Relaxed surfaces of Er5Sc2Pd2Te2 (Imm2)

Miller indices refer to the conventional cell with roughly a = 3.9 Å, b = 15.3 Å, c = 9.4 Å. A slab's termination, or an adsorbate's site, needn't be the most stable one. Unless it was free, the lattice is the bulk crystal's, which may come from another functional.

A (011) slab with H added as an adsorbate (10 Er, 1 H, 4 Pd, 4 Sc and 4 Te atoms), relaxed in RPBE with the first 12 atoms held:
23
Lattice="7.8479 0 0 1.962 9.0883 0 0 0 21.4839" pbc="T T F"
Er 1.962 6.794 6.42
Er 5.886 6.794 6.42
Te 1.962 3.616 6.562
Te 5.886 3.616 6.562
Sc 3.924 1.271 6.678
Sc 7.848 1.271 6.678
Pd 3.924 8.461 7.503
Pd 7.848 8.461 7.503
Er 3.924 4.948 8.862
Er 7.848 4.948 8.862
Er 1.962 1.927 9.338
Er 5.886 1.927 9.338
Er 1.967 7.988 9.742
Er 5.882 8.024 9.706
H 1.963 5.505 9.771
Pd 3.912 2.237 11.365
Pd 7.859 2.238 11.366
Er 1.962 4.346 11.836
Er 5.886 4.302 11.858
Te 3.945 6.781 11.962
Te 7.827 6.783 11.957
Sc 1.959 0.672 12.362
Sc 5.889 0.676 12.352

A (011) slab with H added as an adsorbate (10 Er, 1 H, 4 Pd, 4 Sc and 4 Te atoms), relaxed in RPBE with the first 10 atoms held:
23
Lattice="7.8479 0 0 1.962 9.0883 0 0 0 21.4839" pbc="T T F"
Sc 1.962 0.59 6.629
Sc 5.886 0.59 6.629
Er 1.962 4.266 7.126
Er 5.886 4.266 7.126
Te 3.924 6.73 7.142
Te 7.848 6.73 7.142
Pd 3.924 2.161 7.606
Pd 7.848 2.161 7.606
Er 1.962 8.046 9.336
Er 5.886 8.046 9.336
Er 1.967 1.996 9.708
Er 5.884 1.994 9.707
Er 3.929 4.89 10.214
Er 7.844 4.977 10.185
H 3.926 2.521 10.625
Pd 3.947 8.567 11.483
Pd 7.825 8.562 11.479
Sc 7.851 1.339 12.346
Sc 3.926 1.416 12.349
Te 1.923 3.706 12.571
Te 5.929 3.699 12.573
Er 1.961 6.901 12.552
Er 5.889 6.899 12.577

A (011) slab with H added as an adsorbate (10 Er, 1 H, 4 Pd, 4 Sc and 4 Te atoms), relaxed in RPBE with the first 12 atoms held:
23
Lattice="7.8479 0 0 1.962 9.0883 0 0 0 21.4839" pbc="T T F"
Er 1.962 6.794 6.42
Er 5.886 6.794 6.42
Te 1.962 3.616 6.562
Te 5.886 3.616 6.562
Sc 3.924 1.271 6.678
Sc 7.848 1.271 6.678
Pd 3.924 8.461 7.503
Pd 7.848 8.461 7.503
Er 3.924 4.948 8.862
Er 7.848 4.948 8.862
Er 1.962 1.927 9.338
Er 5.886 1.927 9.338
Er 1.966 8.017 9.736
Er 5.885 7.98 9.666
Pd 3.922 2.346 11.242
Pd 7.85 2.077 11.414
Er 1.93 4.277 11.849
Er 5.918 4.271 11.851
Te 3.935 6.712 11.862
Te 7.841 6.741 11.863
Sc 2.255 0.57 12.491
Sc 5.586 0.578 12.493
H 3.92 0.156 13.61

A (011) slab with H added as an adsorbate (10 Er, 1 H, 4 Pd, 4 Sc and 4 Te atoms), relaxed in RPBE with the first 12 atoms held:
23
Lattice="7.8479 0 0 1.962 9.0883 0 0 0 21.4839" pbc="T T F"
Er 1.962 6.794 6.42
Er 5.886 6.794 6.42
Te 1.962 3.616 6.562
Te 5.886 3.616 6.562
Sc 3.924 1.271 6.678
Sc 7.848 1.271 6.678
Pd 3.924 8.461 7.503
Pd 7.848 8.461 7.503
Er 3.924 4.948 8.862
Er 7.848 4.948 8.862
Er 1.962 1.927 9.338
Er 5.886 1.927 9.338
Er 1.935 7.996 9.693
Er 5.915 7.999 9.692
Pd 3.917 2.149 11.347
Pd 7.854 2.148 11.346
Er 5.884 4.255 11.845
Te 3.927 6.707 11.806
Er 1.964 4.264 11.85
Te 7.846 6.722 11.899
Sc 5.885 0.589 12.378
Sc 1.961 0.574 12.593
H 1.958 0.443 14.445

A (011) slab with OH added as an adsorbate (10 Er, 1 H, 1 O, 4 Pd, 4 Sc and 4 Te atoms), relaxed in RPBE with the first 12 atoms held:
24
Lattice="7.8479 0 0 1.962 9.0883 0 0 0 21.4839" pbc="T T F"
Er 1.962 6.794 6.42
Er 5.886 6.794 6.42
Te 1.962 3.616 6.562
Te 5.886 3.616 6.562
Sc 3.924 1.271 6.678
Sc 7.848 1.271 6.678
Pd 3.924 8.461 7.503
Pd 7.848 8.461 7.503
Er 3.924 4.948 8.862
Er 7.848 4.948 8.862
Er 1.962 1.927 9.338
Er 5.886 1.927 9.338
Er 1.962 7.985 9.665
Er 5.889 8.023 9.731
Pd 7.847 2.374 11.216
Pd 3.924 2.113 11.408
Er 1.994 4.292 11.836
Er 5.854 4.29 11.837
Te 7.852 6.73 11.874
Te 3.924 6.76 11.874
Sc 1.677 0.624 12.529
Sc 6.163 0.615 12.523
O 7.842 0.186 13.764
H 1.957 8.405 14.203

A (011) slab with OH added as an adsorbate (10 Er, 1 H, 1 O, 4 Pd, 4 Sc and 4 Te atoms), relaxed in RPBE with the first 10 atoms held:
24
Lattice="7.8479 0 0 1.962 9.0883 0 0 0 21.4839" pbc="T T F"
Sc 1.962 0.59 6.629
Sc 5.886 0.59 6.629
Er 1.962 4.266 7.126
Er 5.886 4.266 7.126
Te 3.924 6.73 7.142
Te 7.848 6.73 7.142
Pd 3.924 2.161 7.606
Pd 7.848 2.161 7.606
Er 1.962 8.046 9.336
Er 5.886 8.046 9.336
Er 1.963 1.979 9.65
Er 5.884 2.01 9.663
Er 7.854 4.94 10.106
Er 3.918 4.984 10.181
Pd 7.847 8.598 11.351
Pd 3.925 8.464 11.497
Sc 3.9 1.313 12.261
Sc 7.871 1.32 12.26
Te 1.962 3.646 12.437
Te 5.886 3.641 12.442
Er 1.786 6.849 12.746
Er 6.062 6.843 12.743
O 7.848 6.432 14.062
H 7.849 5.581 14.533

A (011) slab with OH added as an adsorbate (10 Er, 1 H, 1 O, 4 Pd, 4 Sc and 4 Te atoms), relaxed in RPBE with the first 12 atoms held:
24
Lattice="7.8479 0 0 1.962 9.0883 0 0 0 21.4839" pbc="T T F"
Er 1.962 6.794 6.42
Er 5.886 6.794 6.42
Te 1.962 3.616 6.562
Te 5.886 3.616 6.562
Sc 3.924 1.271 6.678
Sc 7.848 1.271 6.678
Pd 3.924 8.461 7.503
Pd 7.848 8.461 7.503
Er 3.924 4.948 8.862
Er 7.848 4.948 8.862
Er 1.962 1.927 9.338
Er 5.886 1.927 9.338
Er 1.933 7.995 9.697
Er 5.917 8.003 9.695
Pd 3.889 2.141 11.35
Pd 7.882 2.143 11.351
Er 5.883 4.24 11.829
Er 1.965 4.275 11.846
Te 3.932 6.706 11.805
Te 7.841 6.719 11.908
Sc 5.885 0.593 12.34
Sc 1.964 0.59 12.704
O 1.966 0.509 14.586
H 1.975 0.84 15.491

A (011) slab (10 Er, 4 Pd, 4 Sc and 4 Te atoms), relaxed in RPBE with the first 11 atoms held:
22
Lattice="3.924 0 0 1.962 9.0883 0 0 0 29.574" pbc="T T F"
Sc 1.962 0.594 6.655
Er 1.962 4.244 7.125
Te 3.924 6.711 7.084
Pd 3.924 2.154 7.641
Er 1.962 8.021 9.249
Er 1.962 1.9 9.688
Er 3.924 4.948 10.122
Pd 3.924 8.516 11.496
Te 1.962 3.604 12.318
Sc 3.924 1.222 12.409
Er 1.962 6.747 12.594
Sc 3.924 4.606 14.478
Er 3.924 8.403 15.09
Te 3.924 1.738 15.389
Pd 1.962 6.261 15.62
Er 1.962 3.089 17.443
Er 3.924 6.109 17.702
Er 1.962 9.073 18.249
Pd 3.924 3.509 19.542
Sc 1.962 5.42 20.335
Te 3.924 7.76 20.512
Er 1.962 1.848 20.665

A (011) slab (10 Er, 4 Pd, 4 Sc and 4 Te atoms), relaxed in RPBE with the first 11 atoms held:
22
Lattice="3.924 0 0 1.962 9.0883 0 0 0 29.574" pbc="T T F"
Er 1.962 1.837 6.403
Te 3.924 7.751 6.546
Sc 1.962 5.406 6.726
Pd 3.924 3.499 7.526
Er 1.962 9.061 8.82
Er 3.924 6.094 9.349
Er 1.962 3.074 9.63
Pd 1.962 6.239 11.413
Te 3.924 1.726 11.685
Er 3.924 8.376 11.979
Sc 3.924 4.609 12.594
Er 1.962 6.755 14.501
Sc 3.924 1.189 14.627
Te 1.962 3.604 14.751
Pd 3.924 8.502 15.601
Er 3.924 4.94 16.984
Er 1.962 1.889 17.377
Er 1.962 8.01 17.844
Pd 3.924 2.14 19.428
Er 1.962 4.225 19.959
Te 3.924 6.696 20.009
Sc 1.962 0.582 20.42

A (011) slab with O added as an adsorbate (20 Er, 1 O, 8 Pd, 8 Sc and 8 Te atoms), relaxed in RPBE with the first 22 atoms held:
45
Lattice="7.8479 0 0 1.962 9.0883 0 0 0 29.574" pbc="T T F"
Er 1.962 1.837 6.403
Er 5.886 1.837 6.403
Te 3.924 7.751 6.546
Te 7.848 7.751 6.546
Sc 1.962 5.406 6.726
Sc 5.886 5.406 6.726
Pd 3.924 3.499 7.526
Pd 7.848 3.499 7.526
Er 1.962 9.061 8.82
Er 5.886 9.061 8.82
Er 3.924 6.094 9.349
Er 7.848 6.094 9.349
Er 1.962 3.074 9.63
Er 5.886 3.074 9.63
Pd 1.962 6.239 11.413
Pd 5.886 6.239 11.413
Te 3.924 1.726 11.685
Te 7.848 1.726 11.685
Er 3.924 8.376 11.979
Er 7.848 8.376 11.979
Sc 3.924 4.609 12.594
Sc 7.848 4.609 12.594
Er 1.961 6.779 14.497
Er 5.887 6.761 14.496
Sc 3.922 1.199 14.615
Sc 7.851 1.185 14.666
Te 1.961 3.608 14.744
Te 5.887 3.602 14.744
Pd 3.953 8.505 15.647
Pd 7.821 8.508 15.643
Er 3.923 4.977 16.932
Er 7.849 4.916 16.984
Er 2.108 1.887 17.382
Er 5.738 1.892 17.381
Er 1.958 8.025 17.798
Er 5.893 7.956 17.886
Pd 7.844 2.358 19.086
Pd 3.927 2.107 19.542
Er 1.994 4.25 19.896
Er 5.855 4.261 19.895
Te 3.908 6.72 19.967
Te 7.866 6.69 19.98
Sc 1.595 0.609 20.71
Sc 6.251 0.603 20.708
O 7.846 0.382 21.716

A (011) slab with O added as an adsorbate (20 Er, 1 O, 8 Pd, 8 Sc and 8 Te atoms), relaxed in RPBE with the first 22 atoms held:
45
Lattice="7.8479 0 0 1.962 9.0883 0 0 0 29.574" pbc="T T F"
Sc 1.962 0.594 6.655
Sc 5.886 0.594 6.655
Er 1.962 4.244 7.125
Er 5.886 4.244 7.125
Te 3.924 6.711 7.084
Te 7.848 6.711 7.084
Pd 3.924 2.154 7.641
Pd 7.848 2.154 7.641
Er 1.962 8.021 9.249
Er 5.886 8.021 9.249
Er 1.962 1.9 9.688
Er 5.886 1.9 9.688
Er 3.924 4.948 10.122
Er 7.848 4.948 10.122
Pd 3.924 8.516 11.496
Pd 7.848 8.516 11.496
Te 1.962 3.604 12.318
Te 5.886 3.604 12.318
Sc 3.924 1.222 12.409
Sc 7.848 1.222 12.409
Er 1.962 6.747 12.594
Er 5.886 6.747 12.594
Sc 3.917 4.607 14.488
Sc 7.855 4.608 14.487
Er 3.919 8.369 15.112
Er 7.853 8.38 15.112
Te 3.906 1.716 15.367
Te 7.866 1.721 15.368
Pd 1.961 6.234 15.686
Pd 5.887 6.232 15.654
Er 5.883 3.083 17.352
Er 1.965 3.098 17.454
Er 3.935 6.108 17.756
Er 7.837 6.1 17.751
Er 3.921 0.001 18.263
Er 7.855 0.038 18.252
Pd 4.022 3.523 19.396
Pd 7.749 3.505 19.394
Sc 5.874 5.467 20.319
Te 3.922 7.839 20.518
Te 7.854 7.776 20.53
Er 5.884 1.841 20.625
Sc 1.985 5.372 20.7
Er 1.964 2.153 20.951
O 1.966 3.963 21.929

A (011) slab (20 Er, 8 Pd, 8 Sc and 8 Te atoms), relaxed in RPBE with the first 22 atoms held:
44
Lattice="7.8479 0 0 1.962 9.0883 0 0 0 29.574" pbc="T T F"
Er 1.962 1.837 6.403
Er 5.886 1.837 6.403
Te 3.924 7.751 6.546
Te 7.848 7.751 6.546
Sc 1.962 5.406 6.726
Sc 5.886 5.406 6.726
Pd 3.924 3.499 7.526
Pd 7.848 3.499 7.526
Er 1.962 9.061 8.82
Er 5.886 9.061 8.82
Er 3.924 6.094 9.349
Er 7.848 6.094 9.349
Er 1.962 3.074 9.63
Er 5.886 3.074 9.63
Pd 1.962 6.239 11.413
Pd 5.886 6.239 11.413
Te 3.924 1.726 11.685
Te 7.848 1.726 11.685
Er 3.924 8.376 11.979
Er 7.848 8.376 11.979
Sc 3.924 4.609 12.594
Sc 7.848 4.609 12.594
Er 1.962 6.763 14.506
Er 5.886 6.764 14.504
Sc 3.925 1.2 14.627
Sc 7.848 1.2 14.627
Te 1.962 3.609 14.751
Te 5.886 3.609 14.752
Pd 3.925 8.505 15.618
Pd 7.848 8.506 15.616
Er 3.925 4.942 16.983
Er 7.848 4.942 16.982
Er 1.964 1.885 17.373
Er 5.884 1.883 17.374
Er 1.962 8.004 17.855
Er 5.888 8.001 17.856
Pd 3.924 2.137 19.425
Pd 7.848 2.138 19.421
Er 1.962 4.217 19.958
Er 5.887 4.217 19.958
Te 3.925 6.688 20.01
Te 7.849 6.689 20.016
Sc 1.961 0.575 20.411
Sc 5.887 0.575 20.412

A (011) slab with O2H added as an adsorbate (20 Er, 1 H, 2 O, 8 Pd, 8 Sc and 8 Te atoms), relaxed in RPBE with the first 22 atoms held:
47
Lattice="7.8479 0 0 1.962 9.0883 0 0 0 29.574" pbc="T T F"
Er 1.962 1.837 6.403
Er 5.886 1.837 6.403
Te 3.924 7.751 6.546
Te 7.848 7.751 6.546
Sc 1.962 5.406 6.726
Sc 5.886 5.406 6.726
Pd 3.924 3.499 7.526
Pd 7.848 3.499 7.526
Er 1.962 9.061 8.82
Er 5.886 9.061 8.82
Er 3.924 6.094 9.349
Er 7.848 6.094 9.349
Er 1.962 3.074 9.63
Er 5.886 3.074 9.63
Pd 1.962 6.239 11.413
Pd 5.886 6.239 11.413
Te 3.924 1.726 11.685
Te 7.848 1.726 11.685
Er 3.924 8.376 11.979
Er 7.848 8.376 11.979
Sc 3.924 4.609 12.594
Sc 7.848 4.609 12.594
Er 1.971 6.778 14.532
Er 5.878 6.771 14.514
Sc 3.891 1.202 14.596
Sc 7.878 1.183 14.666
Te 1.965 3.614 14.749
Te 5.887 3.604 14.708
Pd 3.962 8.508 15.712
Pd 7.817 8.482 15.664
Er 3.958 4.966 16.939
Er 7.822 4.903 16.962
Er 5.74 1.851 17.274
Er 2.093 1.901 17.366
Er 1.986 8.03 17.846
Er 5.884 7.954 17.967
Pd 7.769 2.146 19.067
Pd 4.067 1.913 19.413
Er 5.881 4.209 19.839
Te 3.909 6.631 19.988
Te 7.881 6.634 20.021
Er 1.987 4.126 20.152
Sc 6.196 0.521 20.591
Sc 1.662 0.999 20.989
O 1.971 2.715 21.654
O 7.743 0.196 21.956
H 1.896 8.412 22.385

A (011) slab with O2H added as an adsorbate (20 Er, 1 H, 2 O, 8 Pd, 8 Sc and 8 Te atoms), relaxed in RPBE with the first 22 atoms held:
47
Lattice="7.8479 0 0 1.962 9.0883 0 0 0 29.574" pbc="T T F"
Sc 1.962 0.594 6.655
Sc 5.886 0.594 6.655
Er 1.962 4.244 7.125
Er 5.886 4.244 7.125
Te 3.924 6.711 7.084
Te 7.848 6.711 7.084
Pd 3.924 2.154 7.641
Pd 7.848 2.154 7.641
Er 1.962 8.021 9.249
Er 5.886 8.021 9.249
Er 1.962 1.9 9.688
Er 5.886 1.9 9.688
Er 3.924 4.948 10.122
Er 7.848 4.948 10.122
Pd 3.924 8.516 11.496
Pd 7.848 8.516 11.496
Te 1.962 3.604 12.318
Te 5.886 3.604 12.318
Sc 3.924 1.222 12.409
Sc 7.848 1.222 12.409
Er 1.962 6.747 12.594
Er 5.886 6.747 12.594
Sc 3.934 4.603 14.486
Sc 7.84 4.602 14.481
Er 3.933 8.403 15.104
Er 7.851 8.39 15.104
Te 3.948 1.74 15.383
Te 7.834 1.727 15.367
Pd 1.96 6.254 15.612
Pd 5.886 6.265 15.659
Er 1.933 3.066 17.398
Er 5.922 3.087 17.504
Er 3.904 6.119 17.708
Er 7.868 6.092 17.711
Er 3.944 0.016 18.213
Er 7.83 0.015 18.295
Pd 3.829 3.602 19.343
Pd 7.987 3.487 19.459
Sc 1.93 5.477 20.285
Te 3.919 7.768 20.494
Te 7.831 7.839 20.482
Sc 5.919 5.428 20.636
Er 2.155 1.817 20.839
Er 5.731 2.224 21.152
O 5.924 4.106 21.954
O 3.8 1.749 22.311
H 3.752 2.255 23.141

A (011) slab with O2H added as an adsorbate (20 Er, 1 H, 2 O, 8 Pd, 8 Sc and 8 Te atoms), relaxed in RPBE with the first 22 atoms held:
47
Lattice="7.8479 0 0 1.962 9.0883 0 0 0 29.574" pbc="T T F"
Er 1.962 1.837 6.403
Er 5.886 1.837 6.403
Te 3.924 7.751 6.546
Te 7.848 7.751 6.546
Sc 1.962 5.406 6.726
Sc 5.886 5.406 6.726
Pd 3.924 3.499 7.526
Pd 7.848 3.499 7.526
Er 1.962 9.061 8.82
Er 5.886 9.061 8.82
Er 3.924 6.094 9.349
Er 7.848 6.094 9.349
Er 1.962 3.074 9.63
Er 5.886 3.074 9.63
Pd 1.962 6.239 11.413
Pd 5.886 6.239 11.413
Te 3.924 1.726 11.685
Te 7.848 1.726 11.685
Er 3.924 8.376 11.979
Er 7.848 8.376 11.979
Sc 3.924 4.609 12.594
Sc 7.848 4.609 12.594
Er 1.959 6.779 14.501
Er 5.886 6.78 14.502
Sc 3.925 1.182 14.636
Sc 7.848 1.183 14.635
Te 1.961 3.604 14.74
Te 5.886 3.605 14.741
Pd 3.922 8.505 15.663
Pd 7.848 8.509 15.665
Er 3.921 4.953 16.952
Er 7.849 4.952 16.955
Er 1.955 1.884 17.373
Er 5.892 1.885 17.374
Er 1.96 7.991 17.862
Er 5.884 7.999 17.859
Pd 3.924 2.542 19.182
Pd 7.852 2.543 19.203
Er 1.961 4.42 19.872
Er 5.886 4.418 19.874
Te 3.925 6.83 20.043
Te 7.841 6.828 20.038
Sc 2.114 0.71 20.947
Sc 5.717 0.711 20.949
O 3.912 0.516 21.655
O 7.814 0.456 21.795
H 1.931 8.909 22.536

A (011) slab with O2H added as an adsorbate (20 Er, 1 H, 2 O, 8 Pd, 8 Sc and 8 Te atoms), relaxed in RPBE with the first 22 atoms held:
47
Lattice="7.8479 0 0 1.962 9.0883 0 0 0 29.574" pbc="T T F"
Sc 1.962 0.594 6.655
Sc 5.886 0.594 6.655
Er 1.962 4.244 7.125
Er 5.886 4.244 7.125
Te 3.924 6.711 7.084
Te 7.848 6.711 7.084
Pd 3.924 2.154 7.641
Pd 7.848 2.154 7.641
Er 1.962 8.021 9.249
Er 5.886 8.021 9.249
Er 1.962 1.9 9.688
Er 5.886 1.9 9.688
Er 3.924 4.948 10.122
Er 7.848 4.948 10.122
Pd 3.924 8.516 11.496
Pd 7.848 8.516 11.496
Te 1.962 3.604 12.318
Te 5.886 3.604 12.318
Sc 3.924 1.222 12.409
Sc 7.848 1.222 12.409
Er 1.962 6.747 12.594
Er 5.886 6.747 12.594
Sc 3.923 4.627 14.521
Sc 7.852 4.616 14.512
Er 3.91 8.289 15.139
Er 7.861 8.297 15.15
Te 3.889 1.678 15.328
Te 7.86 1.684 15.343
Pd 1.954 6.152 15.84
Pd 5.909 6.185 15.787
Er 5.855 3.072 17.298
Er 1.954 3.166 17.357
Er 3.975 6.132 17.899
Er 7.849 6.054 17.943
Er 3.944 0.049 18.135
Er 7.816 0.101 18.197
Pd 7.611 3.412 19.371
Pd 3.984 3.595 19.366
Te 3.991 8.297 20.4
Er 5.748 1.734 20.551
Te 8.054 7.624 20.713
Er 1.855 2.286 20.767
Sc 5.884 5.475 20.82
Sc 2.777 5.536 21.32
O 4.499 5.466 22.125
O 2.001 3.85 22.343
H 2.586 3.686 23.104

A (011) slab with N added as an adsorbate (10 Er, 1 N, 4 Pd, 4 Sc and 4 Te atoms), relaxed in RPBE with the first 12 atoms held:
23
Lattice="7.8479 0 0 1.962 9.0883 0 0 0 21.4839" pbc="T T F"
Er 1.962 6.794 6.42
Er 5.886 6.794 6.42
Te 1.962 3.616 6.562
Te 5.886 3.616 6.562
Sc 3.924 1.271 6.678
Sc 7.848 1.271 6.678
Pd 3.924 8.461 7.503
Pd 7.848 8.461 7.503
Er 3.924 4.948 8.862
Er 7.848 4.948 8.862
Er 1.962 1.927 9.338
Er 5.886 1.927 9.338
N 1.963 5.561 9.685
Er 1.955 7.862 9.836
Er 5.9 8.04 9.789
Pd 3.93 2.498 11.31
Pd 7.84 2.506 11.311
Er 1.968 4.748 11.729
Er 5.879 4.598 11.901
Te 7.797 7.096 12.319
Te 3.968 7.154 12.3
Sc 5.887 0.94 12.424
Sc 1.958 1.019 12.452

A (011) slab with N added as an adsorbate (10 Er, 1 N, 4 Pd, 4 Sc and 4 Te atoms), relaxed in RPBE with the first 10 atoms held:
23
Lattice="7.8479 0 0 1.962 9.0883 0 0 0 21.4839" pbc="T T F"
Sc 1.962 0.59 6.629
Sc 5.886 0.59 6.629
Er 1.962 4.266 7.126
Er 5.886 4.266 7.126
Te 3.924 6.73 7.142
Te 7.848 6.73 7.142
Pd 3.924 2.161 7.606
Pd 7.848 2.161 7.606
Er 1.962 8.046 9.336
Er 5.886 8.046 9.336
Er 1.983 1.932 9.695
Er 5.863 1.966 9.705
Er 7.948 4.946 10.211
Er 3.835 4.951 10.212
N 1.969 6.144 10.412
Pd 4.044 8.624 11.549
Pd 7.736 8.637 11.537
Sc 7.838 1.313 12.358
Sc 3.934 1.395 12.405
Er 1.962 6.814 12.45
Te 5.899 3.7 12.469
Er 5.895 6.842 12.647
Te 1.934 3.556 12.688

A (011) slab (10 Er, 4 Pd, 4 Sc and 4 Te atoms), relaxed in RPBE with the first 12 atoms held:
22
Lattice="7.8479 0 0 1.962 9.0883 0 0 0 21.4839" pbc="T T F"
Er 1.962 6.794 6.42
Er 5.886 6.794 6.42
Te 1.962 3.616 6.562
Te 5.886 3.616 6.562
Sc 3.924 1.271 6.678
Sc 7.848 1.271 6.678
Pd 3.924 8.461 7.503
Pd 7.848 8.461 7.503
Er 3.924 4.948 8.862
Er 7.848 4.948 8.862
Er 1.962 1.927 9.338
Er 5.886 1.927 9.338
Er 1.962 8.014 9.703
Er 5.886 8.013 9.703
Pd 3.924 2.164 11.378
Pd 7.848 2.164 11.378
Er 1.963 4.263 11.864
Er 5.885 4.263 11.865
Te 3.924 6.722 11.893
Te 7.848 6.721 11.892
Sc 1.962 0.596 12.359
Sc 5.885 0.596 12.359
